Relaxed structures: amorphous Ge38Sb16As12Te34

A learned potential made each cell by melting and quenching, and DFT then relaxed it at 0 K.

A cell of the glass, with its volume free (12 As, 38 Ge, 16 Sb and 34 Te atoms), relaxed in r2SCAN+rVV10:
100
Lattice="14.3395 0 0 0 14.3395 0 0 0 14.3395" pbc="T T T"
Ge 10.324 0.82 0.058
Sb 13.641 10.466 0.166
Sb 10.759 4.612 0.329
Ge 6.81 8.233 0.395
Te 9.963 10.858 0.734
Ge 7.316 10.711 0.908
Te 8.426 2.424 1.048
Ge 1.907 1.754 1.291
Te 13.919 3.418 1.421
Ge 3.332 4.365 1.489
Te 2.316 6.91 1.479
Te 3.126 11.059 1.463
Ge 14.198 6.051 1.64
As 11.985 0.044 1.671
Te 5.902 5.224 1.762
Te 4.885 0.764 1.929
Te 9.454 6.565 2.141
Ge 11.858 8.654 2.646
Ge 10.519 12.65 2.565
Te 0.978 14.251 3.102
Te 13.975 10.588 3.156
Sb 6.951 11.034 3.543
As 9.177 2.473 3.617
As 12.692 2.572 3.579
Ge 4.38 11.807 3.58
Sb 8.235 13.574 3.613
Ge 13.143 6.818 3.826
Ge 3.5 14.127 3.952
Ge 5.395 6.31 4.111
Te 2.719 3.781 4.158
Ge 9.662 4.87 4.157
Ge 12.091 4.723 4.602
Ge 2.865 6.382 4.65
Sb 6.781 2.049 4.787
Te 10.404 9.497 4.753
Ge 11.442 11.97 4.766
Ge 0.236 1.701 5.05
Te 3.604 9.775 5.188
Te 7.158 7.894 5.303
As 0.594 7.279 5.44
Ge 0.809 9.841 5.522
As 6.2 4.48 5.586
Ge 9.515 13.024 5.93
Te 13.082 13.901 5.886
Ge 8.298 5.677 6.123
Ge 3.882 0.596 6.292
Sb 10.451 1.093 6.655
Ge 11.908 8.245 6.822
Te 2.025 13.013 7.098
Te 12.159 4.455 7.156
As 8.115 11.449 7.21
Sb 6.053 13.32 7.165
Te 3.527 6.674 7.347
Ge 4.133 11.412 7.257
Sb 7.726 1.748 7.528
Ge 0.388 5.531 7.57
Ge 4.854 4.461 7.661
Te 12.671 10.802 7.696
Sb 2.851 2.683 7.76
Ge 8.729 4.295 8.25
Te 9.801 8.068 8.591
Te 13.87 1.211 8.896
Ge 11.273 0.309 9.158
Sb 6.387 8.73 9.188
Te 1.692 9.321 9.222
Ge 10.671 10.409 9.307
Ge 4.157 10.207 9.384
As 8.877 12.136 9.428
Te 13.439 7.054 9.515
Te 6.493 4.612 9.688
Ge 1.393 13.719 9.744
As 5.537 13.874 9.746
Ge 3.467 0.963 9.766
Sb 0.852 3.681 9.954
As 10.28 4.723 10.381
Ge 0.043 11.364 10.445
Ge 10.474 2.215 10.639
As 7.797 10.324 10.8
As 4.09 12.175 10.845
Ge 12.831 4.947 11.14
Te 2.943 5.839 11.089
Ge 6.006 7.124 11.443
Te 8.162 1.369 11.537
Ge 0.999 7.812 11.456
Te 11.765 10.16 11.727
Sb 12.098 13.043 11.738
Te 4.182 2.044 12.08
Ge 5.957 11.25 12.121
Sb 8.689 4.88 12.598
Te 8.564 7.717 12.56
Sb 1.929 3.641 12.658
Sb 9.324 13.324 12.714
Te 11.986 2.218 12.826
Te 1.459 10.79 12.778
Te 4.813 9.055 13.073
Te 0.929 0.253 13.557
Te 12.787 6.545 13.615
As 6.605 12.709 13.951
Sb 3.972 13.25 14.245
Ge 13.185 13.112 14.25

A cell of the glass, with its volume free (12 As, 38 Ge, 16 Sb and 34 Te atoms), relaxed in r2SCAN+rVV10:
100
Lattice="14.3554 0 0 0 14.3554 0 0 0 14.3554" pbc="T T T"
Ge 3.654 4.751 0.009
Ge 9.731 9.409 0.325
Sb 10.239 1.129 0.609
Ge 13.962 3.655 0.584
Sb 2.355 0.395 0.729
Ge 0.964 9.677 0.719
Te 3.605 10.612 0.886
Ge 14.182 1.175 1.007
Te 6.658 12.564 1.214
Te 1.29 5.628 1.32
Sb 7.494 8.449 1.632
Te 8.698 5.913 1.818
Te 11.875 4.258 2.005
Te 12.872 7.789 2.031
Te 14.097 12.008 2.11
Sb 6.053 0.876 2.157
Te 4.757 3.959 2.349
Ge 10.963 9.499 2.468
Ge 4.464 8.859 2.8
Sb 2.672 2.154 3.049
Ge 11.024 0.873 3.177
Sb 13.654 0.99 3.621
Te 1.752 8.818 3.641
Ge 12.056 11.323 3.654
As 4.102 14.342 3.794
Sb 9.45 2.785 4.139
Ge 13.37 3.59 4.089
Sb 1.176 5.113 4.249
Te 8.939 9.219 4.159
Ge 7.668 0.811 4.319
Ge 10.622 13.171 4.409
As 8.222 12.737 4.48
Ge 13.897 7.357 4.644
Te 5.112 10.793 4.659
Te 7.23 5.406 4.934
Te 1.26 12.881 5.182
Ge 6.622 8.036 5.665
As 12.818 10.157 5.691
Te 11.277 6.476 5.821
Sb 2.598 10.448 5.877
Ge 4.64 0.72 6.155
Ge 12.178 3.999 6.225
As 3.556 3.039 6.431
As 11.755 13.97 6.458
Te 4.108 7.006 6.607
As 6.968 1.162 6.684
Ge 5.475 4.679 6.741
Ge 13.573 12.257 6.736
Sb 9.986 2.619 6.934
Ge 7.874 13.194 6.919
Sb 10.496 9.999 7.066
Te 0.511 1.705 7.233
Ge 8.915 5.159 7.448
Ge 1.307 5.323 7.355
Te 0.492 7.9 7.428
As 3.818 13.075 7.468
As 13.618 4.106 8.219
Ge 12.56 6.76 8.211
Te 7.78 8.379 8.213
Sb 5.98 11.711 8.157
Sb 10.183 12.746 8.202
As 6.831 4.516 8.775
Ge 3.339 3.045 8.933
As 11.858 8.954 9.162
Te 14.302 12.212 9.22
Ge 4.088 7.285 9.263
As 1.527 1.502 9.626
Ge 3.414 14.193 9.603
Te 3.129 9.738 9.658
Ge 6.448 6.706 9.807
Te 11.896 1.211 9.88
Te 5.412 1.698 9.888
Te 2.415 5.331 10.033
Te 10.394 5.298 9.969
Sb 9.784 8.066 10.614
Sb 0.421 9.526 10.781
Ge 6.05 12.385 10.803
Sb 9.011 2.942 11.059
Te 11.103 11.37 11.351
Te 7.931 14.207 11.582
As 3.839 13.019 11.697
Ge 13.719 1.38 11.813
Ge 10.863 14.063 11.757
Te 6.894 10.232 12.074
Ge 7.267 6.359 12.265
Ge 4.997 0.924 12.532
Te 13.127 4.049 12.461
Te 6.833 3.745 12.763
Te 1.532 7.665 12.846
Ge 3.905 9.154 12.864
Te 0.569 11.619 12.911
Te 2.669 2.378 13.102
Ge 9.161 11.192 13.103
Ge 10.488 3.523 13.298
Te 11.318 7.756 13.328
Ge 9.423 5.822 13.671
Ge 12.478 0.135 13.824
Te 5.47 7.197 14.053
Ge 8.621 13.383 14.106
Ge 12.535 11.964 14.212

A cell of the glass, with its volume free (12 As, 38 Ge, 16 Sb and 34 Te atoms), relaxed in r2SCAN+rVV10:
100
Lattice="14.4727 0 0 0 14.4727 0 0 0 14.4727" pbc="T T T"
Ge 8.149 3.507 0.038
Te 7.774 14.208 0.281
Sb 5.645 10.548 0.42
Ge 5.241 6.349 0.475
Ge 9.659 10.895 0.471
Ge 11.382 12.631 0.466
Ge 6.93 8.185 0.553
Te 1.107 1.756 0.742
Ge 1.691 7.767 0.667
Ge 3.77 1.638 0.751
Ge 10.151 7.092 1.056
Te 4.274 13.638 1.424
Sb 11.315 2.335 1.738
Sb 1.392 5.609 2.128
Te 3.077 9.474 2.123
Te 12.518 6.771 2.254
Sb 8.596 2.884 2.591
Te 4.964 3.078 2.639
Ge 4.031 5.566 2.562
As 8.373 7.893 2.569
Te 0.253 12.43 2.674
Ge 9.055 10.287 2.799
Ge 12.165 12.785 2.819
Ge 12.305 4.344 3.282
Te 6.65 11.076 3.491
Ge 0.53 9.885 3.591
Ge 11.782 0.575 3.687
As 0.081 3.351 3.798
As 7.747 0.639 4.026
Sb 2.95 0.92 4.241
Ge 10.774 11.351 4.358
As 4.459 6.791 4.74
Te 8.474 5.315 4.872
Ge 13.565 1.509 5.117
Ge 9.876 0.483 5.227
Ge 10.938 4.594 5.311
Te 12.469 9.565 5.286
Te 1.96 6.853 5.609
Te 2.398 10.42 5.553
Ge 7.005 12.631 5.642
As 6.443 1.785 5.83
Ge 1.156 4.318 5.781
Te 0.863 14.122 5.755
Ge 4.958 14.224 5.792
As 3.128 2.89 6.051
Ge 9.77 12.675 6.336
Ge 10.623 2.488 6.521
Sb 5.169 5.21 6.898
Te 12.261 6.167 6.934
Te 8.386 8.963 6.992
Sb 5.984 10.588 7.136
As 12.83 1.989 7.43
Te 12.262 13.212 7.41
Ge 13.877 4.209 7.535
Sb 7.94 6.015 7.512
Ge 13.19 10.773 7.547
As 1.133 11.458 7.57
Sb 1.741 1.525 7.944
Sb 7.7 0.8 7.974
Ge 3.892 14.391 8.153
Te 4.103 7.462 8.296
Te 9.128 3.2 8.546
Sb 9.349 11.513 9.158
Te 5.449 1.6 9.503
Te 6.53 11.872 9.588
Te 2.232 10.447 9.731
Ge 0.197 4.558 9.841
Ge 8.647 8.824 9.779
Te 2.766 3.882 9.885
Te 12.276 10.027 9.907
Ge 2.894 12.979 10.038
Te 10.491 6.693 10.3
Te 0.143 7.086 10.258
Te 6.017 7.836 10.307
Ge 12.675 12.714 10.644
Te 0.843 14.452 10.719
Te 10.049 13.688 10.978
Sb 6.757 4.902 11.137
Te 13.066 3.115 11.351
Ge 2.225 2.274 11.994
Te 8.599 2.583 12.01
Ge 12.657 7.394 12.068
Ge 6.53 0.671 12.181
Ge 8.808 6.191 12.241
Te 4.256 13.035 12.258
As 4.079 9.916 12.742
As 8.242 8.5 12.909
As 4.652 2.321 13.029
Te 3.481 7.261 13.179
Sb 7.75 11.73 13.293
Te 13.412 12.531 13.325
Sb 12.854 4.906 13.541
Ge 5.984 4.349 13.684
Sb 10.4 0.321 13.756
As 10.482 8.88 13.818
Sb 1.329 4.312 14.012
Te 0.004 9.42 14.026
Ge 10.019 5.079 14.081
Ge 2.19 13.33 14.084
Ge 2.294 10.782 14.317

A cell of the glass, with its volume free (12 As, 38 Ge, 16 Sb and 34 Te atoms), relaxed in r2SCAN+rVV10:
100
Lattice="14.3744 0 0 0 14.3744 0 0 0 14.3744" pbc="T T T"
Te 4.157 9.594 0.307
Sb 3.748 12.402 0.503
Te 3.136 1.38 0.605
Te 7.546 12.465 0.789
Te 2.404 5.199 0.944
Sb 6.538 4.669 1.139
Te 9.28 5.684 1.068
Ge 1.228 7.651 1.309
Sb 9.012 2.174 1.707
Te 1.163 12.206 1.837
Sb 9.949 11.275 1.89
Ge 1.157 0.634 2.321
Sb 11.479 0.927 2.641
Ge 4.821 1.973 2.639
Sb 7.213 0.104 2.801
Te 13.592 6.579 2.94
Te 7.951 9.522 2.885
Te 12.617 9.757 2.955
Ge 3.632 4.367 3.145
Ge 4.818 12.694 3.105
Te 5.46 6.425 3.309
Sb 0.093 3.967 3.557
Sb 2.561 8.208 3.612
As 9.2 7.559 4.11
Ge 3.362 10.743 4.137
Sb 10.005 13.256 4.07
Te 3.244 0.332 4.158
Te 8.532 3.403 4.366
Ge 10.953 2.448 4.784
Ge 11.061 8.893 4.898
Sb 0.223 8.909 5.023
As 12.447 12.348 5.1
Ge 6.612 11.724 5.2
As 12.452 4.351 5.304
Te 2.147 4.866 5.394
Ge 6.932 5.7 5.638
Sb 6.634 1.125 5.841
Te 5.144 9.526 5.929
Te 1.417 11.446 5.877
Te 0.155 1.17 6.223
As 4.391 3.131 6.272
As 8.129 7.838 6.32
Ge 10.873 10.912 6.335
Sb 12.296 7.265 6.699
Ge 8.634 11.946 6.818
Ge 10.694 1.192 6.865
Ge 12.516 13.968 6.935
Te 5.204 13.217 6.981
Ge 8.597 0.038 7.324
Ge 13.493 3.42 7.349
Te 9.784 6.083 7.417
Ge 5.353 5.052 7.519
Ge 2.01 14.274 7.861
Te 1.712 8.336 8.104
Sb 3.551 10.552 8.12
Ge 3.34 2.011 8.181
Ge 0.602 5.238 8.325
Te 7.355 3.476 8.411
Te 12.142 9.71 8.396
Te 11.313 2.842 8.761
Te 8.03 10.83 9.186
As 12.947 13.031 9.192
Sb 5.432 1.158 9.621
As 2.261 3.698 9.622
Ge 9.834 8.795 9.58
Ge 4.175 5.223 9.734
As 8.79 0.354 9.908
Te 0.328 0.535 9.959
Ge 3.14 7.371 10.053
Te 13.019 5.797 10.162
Te 5.122 9.025 10.225
Ge 11.232 14.306 10.47
Te 3.947 13.144 10.652
Ge 7.857 4.238 10.878
Ge 13.874 8.444 11.118
Ge 8.018 12.699 11.14
As 9.618 5.868 11.44
Ge 5.604 4.664 11.701
Ge 8.284 1.972 11.829
Ge 13.887 3.773 11.807
Ge 4.842 2.34 11.924
Ge 10.407 9.73 11.872
Ge 12.243 1.718 11.961
Te 0.448 11.297 12.059
Sb 2.2 2.585 12.214
Ge 1.747 14.042 12.189
Te 1.745 7.382 12.332
Ge 2.981 9.886 12.278
Te 10.441 12.433 12.339
Ge 5.905 13.037 12.657
Te 8.094 9.516 13.13
Ge 8.165 6.908 13.203
As 6.47 1.089 13.275
Te 12.179 8.482 13.295
As 10.168 2.09 13.365
Ge 10.527 4.513 13.351
As 5.748 6.315 13.531
Te 13.65 0.562 13.966
Te 13.018 4.704 14.146
Sb 13.287 12.108 14.267

A cell of the glass, with its volume free (12 As, 38 Ge, 16 Sb and 34 Te atoms), relaxed in r2SCAN+rVV10:
100
Lattice="14.4999 0 0 0 14.4999 0 0 0 14.4999" pbc="T T T"
Ge 12.534 11.833 0.004
As 1.423 4.473 0.058
As 4.438 2.156 0.465
Te 1.298 8.321 0.654
Ge 12.723 1.407 0.777
Ge 13.995 13.589 0.939
Sb 1.785 1.982 1.033
Te 7.518 10.769 1.073
Ge 9.517 14.071 1.408
Ge 7.079 13.387 1.627
Ge 10.428 1.855 1.714
Sb 11.533 10.034 1.671
Ge 2.129 6.039 1.814
Te 13.317 3.802 1.879
Te 3.495 12.889 2.071
Ge 14.047 9.268 2.43
Te 4.539 5.16 2.554
Ge 0.991 12.874 2.836
Te 9.013 5.524 3.112
As 4.657 8.943 3.117
Te 6.51 1.771 3.231
Te 11.113 12.939 3.182
Te 13.015 7.026 3.396
Ge 6.742 10.297 3.473
Ge 10.075 3.264 3.846
Sb 2.233 2.176 3.903
Ge 0.855 5.935 3.91
Ge 0.831 10.701 4.062
Sb 12.479 0.706 4.328
Ge 5.45 6.888 4.339
Ge 0.617 0.132 4.522
Te 8.921 9.069 4.459
Ge 4.525 0.509 4.588
As 3.041 9.753 4.817
Ge 0.181 3.734 4.902
Te 6.604 12.513 4.916
Sb 8.419 1.752 5.369
Ge 12.036 3.691 5.429
Ge 7.826 6.48 5.366
Ge 1.965 7.589 5.374
Ge 12.459 8.157 5.79
Sb 6.603 3.845 6.022
Te 12.071 11.452 6.205
Ge 0.156 11.454 6.405
Te 3.928 6.349 6.455
As 11.883 5.877 6.668
Ge 0.857 13.801 6.843
Sb 11.415 14.132 6.778
Sb 8.582 10.493 6.896
Sb 4.75 11.132 6.858
Te 4.637 1.796 6.991
As 0.169 7.844 7.003
As 6.44 8.938 7.13
Te 1.059 3.691 7.379
As 3.182 13.795 7.613
Te 10.912 2.823 7.765
Ge 13.97 5.649 8.032
Ge 9.789 5.241 8.285
Te 10.272 8.563 8.35
Sb 13.556 0.462 8.483
As 7.352 4.271 8.527
Sb 0.14 9.981 8.65
Te 8.517 0.633 9.051
Te 2.945 9.63 9.06
Te 6.034 12.399 9.342
Sb 5.545 5.995 9.441
Ge 6.349 2.101 9.58
Sb 6.23 8.867 9.764
Sb 10.459 11.747 9.796
Ge 2.504 5.452 9.97
As 2.458 13.868 9.979
Te 13.097 12.804 10.296
Ge 8.804 8.653 10.522
Ge 3.699 11.773 10.485
Te 14.336 5.952 10.565
Ge 4.308 0.932 10.782
Ge 8.284 13.229 10.811
Te 10.575 4.969 11.021
Te 2.633 2.993 11.375
Ge 6.55 5.448 11.792
Sb 12.071 8.704 11.805
Ge 8.716 6.594 11.885
As 9.918 10.306 12.006
Ge 9.939 2.403 12.09
Te 7.008 2.926 12.145
Te 3.005 7.145 12.059
Te 12.985 2.18 12.744
Te 14.007 10.54 12.741
Te 3.917 10.827 12.893
Ge 4.679 0.439 13.218
Te 0.919 13.864 13.219
Te 7.104 13.981 13.424
As 4.939 6.168 13.504
Ge 3.673 4.039 13.61
Te 10.681 13.467 13.564
Ge 12.342 4.581 13.925
Ge 3.272 13.083 13.985
Te 8.988 7.427 14.315
Te 9.703 3.703 14.486
Sb 11.772 7.644 14.475

A cell of the glass, with its volume free (12 As, 38 Ge, 16 Sb and 34 Te atoms), relaxed in r2SCAN+rVV10:
100
Lattice="14.3566 0 0 0 14.3566 0 0 0 14.3566" pbc="T T T"
Te 2.683 11.702 0.045
Te 6.44 1.601 0.19
As 13.816 0.028 0.272
Te 0.323 3.85 0.329
Sb 7.514 5.799 0.31
Ge 12.43 12.298 0.485
As 9.847 9.939 0.615
Ge 9.928 12.449 0.584
Ge 11.374 5.755 1.327
As 3.19 5.771 1.354
Te 5.667 9.164 1.411
Te 13.383 7.489 1.474
Te 2.735 1.274 1.649
Sb 11.965 3.086 1.66
Sb 8.873 2.871 1.772
Ge 6.306 13.265 1.784
Ge 5.497 6.505 1.929
Ge 3.783 13.239 1.977
Ge 5.05 2.611 2.343
Ge 1.548 10.468 2.473
Ge 11.592 9.066 2.88
Te 13.182 11.374 2.918
Ge 9.583 13.002 2.987
As 9.757 6.598 3.106
Ge 6.218 11.12 3.271
Ge 8.542 0.85 3.528
Ge 8.325 4.656 3.711
Te 3.044 8.369 3.82
As 2.535 12.358 3.916
Te 8.709 10.745 4.097
Te 5.983 0.713 4.211
Te 13.118 4.331 4.176
Ge 0.654 6.753 4.329
Te 13.854 0.487 4.449
Te 6.128 6.013 4.428
Ge 11.751 13.273 4.367
Te 2.511 3.937 4.683
Ge 4.114 10.649 4.72
Ge 11.354 6.137 4.952
As 10.155 1.513 5.264
Te 12.797 8.281 5.428
Ge 8.925 3.563 5.847
Ge 12.853 2.295 6.123
Sb 3.356 0.606 6.566
Ge 0.821 3.229 6.669
Ge 4.112 4.822 6.683
Sb 7.403 12.715 6.741
Sb 1.898 6.716 6.787
Te 11.264 12.383 6.79
Ge 9.499 -0.001 7.119
Te 6.813 2.698 7.081
Te 0.267 10.929 7.053
Te 10.22 5.375 7.168
Ge 3.952 10.287 7.15
Te 6.257 9.159 7.375
Ge 1.943 9.121 7.942
Te 14.229 5.299 8.082
Ge 5.408 13.897 8.064
Sb 1.426 13.321 8.181
Te 2.818 2.721 8.405
Ge 3.787 12.185 8.661
Te 6.662 6.176 8.806
Te 9.717 9.119 8.755
Sb 12.909 0.697 8.928
Sb 7.59 10.982 9.1
Te 10.172 1.391 9.286
Sb 7.65 3.701 9.632
As 3.427 6.74 10.228
Te 13.266 8.17 10.176
Ge 8.402 7.41 10.364
Te 6.41 0.166 10.485
Te 11.916 4.427 10.639
Sb 1.68 8.805 10.629
Sb 5.233 2.712 10.77
Ge 14.03 2.342 10.969
Te 3.98 11.169 10.968
Ge 12.465 13.394 10.999
Te 10.053 12.353 11.196
Te 1.947 0.625 11.352
As 14.178 11.695 11.542
Te 2.233 4.779 11.581
Sb 9.48 5.341 11.838
Sb 6.81 9.098 11.798
Ge 12.954 6.396 12.057
Ge 4.665 7.435 12.296
Ge 4.73 13.371 12.386
Sb 10.825 9.73 12.48
As 12.677 0.896 12.631
As 5.839 5.304 12.664
Ge 0.978 13.258 13.053
Ge 8.685 13.847 13.17
Ge 3.956 1.717 13.433
Ge 0.664 6.06 13.371
As 13.25 10.424 13.421
As 10.974 6.926 13.456
Te 10.497 2.065 13.551
Te 6.671 11.946 13.654
Ge 3.879 4.289 13.781
Sb 2.576 7.867 14.18
Ge 7.822 8.552 14.248
